Relaxed crystal structures

CsRbLiI3 (Cmcm), relaxed in r2SCAN:
{"group": "Cmcm", "cell": {"a": 4.662, "b": 26.019, "c": 8.587}, "sites": [["Cs", "4c", 0, 0.1741, 0.25], ["Rb", "4c", 0, 0.9945, 0.25], ["Li", "4c", 0, 0.3524, 0.25], ["I", "4c", 0, 0.7927, 0.25], ["I", "8f", 0, 0.4173, 0.5048]]}

RbCu2I3 (Cmcm), relaxed in r2SCAN:
{"group": "Cmcm", "cell": {"a": 11.18, "b": 13.979, "c": 5.334}, "sites": [["Rb", "4c", 0, 0.7, 0.25], ["Cu", "8e", 0.1636, 0, 0], ["I", "4c", 0, 0.1074, 0.25], ["I", "8g", 0.287, 0.8745, 0.25]]}

RbSi3As3 (Cmc21), no spin, relaxed in r2SCAN:
{"group": "Cmc2_1", "cell": {"a": 3.684, "b": 20.415, "c": 10.065}, "sites": [["Rb", "4a", 0, 0.9594, 0.765], ["Si", "4a", 0, 0.2952, 0.127], ["Si", "4a", 0, 0.8694, 0.3897], ["Si", "4a", 0, 0.7553, 0.4166], ["As", "4a", 0, 0.8682, 0.1476], ["As", "4a", 0, 0.4272, 0.47], ["As", "4a", 0, 0.2117, 0.2949]]}

RbSi3As3 (Pmn21), relaxed in r2SCAN:
{"group": "Pmn2_1", "cell": {"a": 3.677, "b": 10.123, "c": 10.062}, "sites": [["Rb", "2a", 0, 0.3883, 0.828], ["Si", "2a", 0, 0.0891, 0.1284], ["Si", "2a", 0, 0.7599, 0.8921], ["Si", "2a", 0, 0.99, 0.9171], ["As", "2a", 0, 0.7629, 0.65], ["As", "2a", 0, 0.3508, 0.4788], ["As", "2a", 0, 0.9198, 0.2957]]}

RbSi3As3 (P2/m), relaxed in r2SCAN:
{"group": "P2/m", "cell": {"a": 10.029, "b": 3.696, "c": 10.615, "beta": 94.97}, "sites": [["Rb", "2n", 0.307, 0.5, 0.3641], ["Si", "2m", 0.914, 0, 0.0668], ["Si", "2n", 0.6958, 0.5, 0.2423], ["Si", "2n", 0.6148, 0.5, 0.0284], ["As", "2n", 0.9325, 0.5, 0.2092], ["As", "2m", 0.6273, 0, 0.3534], ["As", "2m", 0.7118, 0, 0.928]]}

RbSi3As3 (C2/m), no spin, relaxed in r2SCAN:
{"group": "C2/m", "cell": {"a": 21.922, "b": 3.7, "c": 10.007, "beta": 93.01}, "sites": [["Rb", "4i", 0.6729, 0, 0.3061], ["Si", "4i", 0.0326, 0, 0.9121], ["Si", "4i", 0.618, 0, 0.6867], ["Si", "4i", 0.5145, 0, 0.6135], ["As", "4i", 0.6014, 0, 0.9253], ["As", "4i", 0.1721, 0, 0.6162], ["As", "4i", 0.966, 0, 0.7143]]}

RbMoAs (P63/m), relaxed in r2SCAN:
{"group": "P6_3/m", "cell": {"a": 11.795, "c": 4.529}, "sites": [["Rb", "6h", 0.4759, 0.1194, 0.25], ["Mo", "6h", 0.12, 0.9784, 0.25], ["As", "6h", 0.2777, 0.2383, 0.25]]}

RbK2Mo3As3 (P21/m), relaxed in r2SCAN:
{"group": "P2_1/m", "cell": {"a": 11.413, "b": 4.532, "c": 11.357, "beta": 118.61}, "sites": [["Rb", "2e", 0.6398, 0.25, 0.5152], ["K", "2e", 0.4705, 0.25, 0.1086], ["K", "2e", 0.885, 0.25, 0.3634], ["Mo", "2e", 0.122, 0.25, 0.975], ["Mo", "2e", 0.0209, 0.25, 0.1453], ["Mo", "2e", 0.8562, 0.25, 0.8793], ["As", "2e", 0.2823, 0.25, 0.2406], ["As", "2e", 0.7551, 0.25, 0.0464], ["As", "2e", 0.9616, 0.25, 0.7132]]}

RbNa2Mo3As3 (P21/m), no spin, relaxed in r2SCAN:
{"group": "P2_1/m", "cell": {"a": 10.689, "b": 4.524, "c": 10.385, "beta": 115.02}, "sites": [["Rb", "2e", 0.6366, 0.25, 0.483], ["Na", "2e", 0.4494, 0.25, 0.0773], ["Na", "2e", 0.9059, 0.25, 0.38], ["Mo", "2e", 0.1269, 0.25, 0.9671], ["Mo", "2e", 0.0181, 0.25, 0.1539], ["Mo", "2e", 0.8515, 0.25, 0.877], ["As", "2e", 0.2898, 0.25, 0.2454], ["As", "2e", 0.7412, 0.25, 0.0671], ["As", "2e", 0.9648, 0.25, 0.6924]]}

RbGe3As3 (Cmc21), relaxed in r2SCAN:
{"group": "Cmc2_1", "cell": {"a": 3.833, "b": 19.947, "c": 10.201}, "sites": [["Rb", "4a", 0, 0.1998, 0.135], ["Ge", "4a", 0, 0.9126, 0.2211], ["Ge", "4a", 0, 0.5023, -0.0073], ["Ge", "4a", 0, 0.3834, 0.8983], ["As", "4a", 0, 0.0265, 0.1405], ["As", "4a", 0, 0.8384, 0.0328], ["As", "4a", 0, 0.3914, 0.3665]]}

RbGeSi2As3 (Cmc21), relaxed in r2SCAN:
{"group": "Cmc2_1", "cell": {"a": 3.76, "b": 19.915, "c": 10.073}, "sites": [["Rb", "4a", 0, 0.1979, 0.135], ["Si", "4a", 0, 0.9155, 0.2202], ["Si", "4a", 0, 0.501, 0.9926], ["Ge", "4a", 0, 0.3843, 0.903], ["As", "4a", 0, 0.0252, 0.1356], ["As", "4a", 0, 0.8397, 0.043], ["As", "4a", 0, 0.3973, 0.3629]]}

RbSn3As3 (Cmc21), relaxed in r2SCAN:
{"group": "Cmc2_1", "cell": {"a": 4.112, "b": 20.747, "c": 10.651}, "sites": [["Rb", "4a", 0, 0.1988, 0.135], ["Sn", "4a", 0, 0.9068, 0.2462], ["Sn", "4a", 0, 0.5058, 1.0209], ["Sn", "4a", 0, 0.3761, 0.9114], ["As", "4a", 0, 0.0281, 0.177], ["As", "4a", 0, 0.83, 0.0532], ["As", "4a", 0, 0.3826, 0.3964]]}
